Relaxed structures: Fm-3m Au(111) on Pbcm PbO(100)

13 cells of Au(111) on 4 of PbO(100), with [13-4] along [01-2]; the film is strained by +5.0% and +4.1% in the plane and −5.8% along its normal. The learned potential PET-MAD placed the film on the substrate, for up to three pairs of terminations. DFT then relaxed up to 6 Å on each side of the interface, with the rest of the substrate held and the rest of the film rigid, and the same atoms of each slab alone.

The strained slab of Fm-3m Au(111) alone (Au65), relaxed in r2SCAN+rVV10:
65
Lattice="9.448 5.5022 0 -9.448 5.5022 0 0 0 22.4" pbc="T T F"
Au 3.094 1.964 6.77
Au 0.187 2.811 6.77
Au -2.72 3.657 6.77
Au 5.274 4.081 6.77
Au -5.627 4.504 6.77
Au 2.367 4.927 6.77
Au -8.534 5.35 6.77
Au -0.54 5.774 6.77
Au 7.454 6.197 6.77
Au -3.447 6.62 6.77
Au 4.547 7.043 6.77
Au 1.64 7.89 6.77
Au -1.267 8.736 6.77
Au -0.3 1.127 8.992
Au -3.207 1.973 8.992
Au 1.881 3.243 8.992
Au -1.027 4.09 8.992
Au 6.968 4.513 8.992
Au -3.934 4.936 8.992
Au 4.061 5.359 8.992
Au -6.841 5.783 8.992
Au 1.154 6.206 8.992
Au -1.753 7.052 8.992
Au -4.66 7.899 8.992
Au 3.334 8.322 8.992
Au 0.427 9.169 8.992
Au 1.386 1.535 11.198
Au -1.521 2.382 11.198
Au -4.428 3.228 11.198
Au 3.566 3.652 11.198
Au 0.659 4.498 11.198
Au -2.248 5.345 11.198
Au 5.747 5.768 11.198
Au -5.155 6.191 11.198
Au 2.84 6.614 11.198
Au -0.068 7.461 11.198
Au -2.974 8.307 11.198
Au 2.113 9.577 11.198
Au -0.794 10.424 11.198
Au 3.086 1.96 13.431
Au 0.179 2.806 13.431
Au -2.728 3.653 13.431
Au 5.266 4.076 13.431
Au -5.635 4.499 13.431
Au 2.359 4.922 13.431
Au -8.542 5.346 13.431
Au -0.548 5.769 13.431
Au 7.447 6.192 13.431
Au -3.455 6.615 13.431
Au 4.54 7.039 13.431
Au 1.633 7.885 13.431
Au -1.274 8.732 13.431
Au -0.299 1.118 15.7
Au -3.206 1.964 15.7
Au 1.881 3.234 15.7
Au -1.026 4.08 15.7
Au 6.968 4.504 15.7
Au -3.933 4.927 15.7
Au 4.061 5.35 15.7
Au -6.84 5.773 15.7
Au 1.154 6.197 15.7
Au -1.753 7.043 15.7
Au -4.66 7.89 15.7
Au 3.335 8.313 15.7
Au 0.428 9.159 15.7
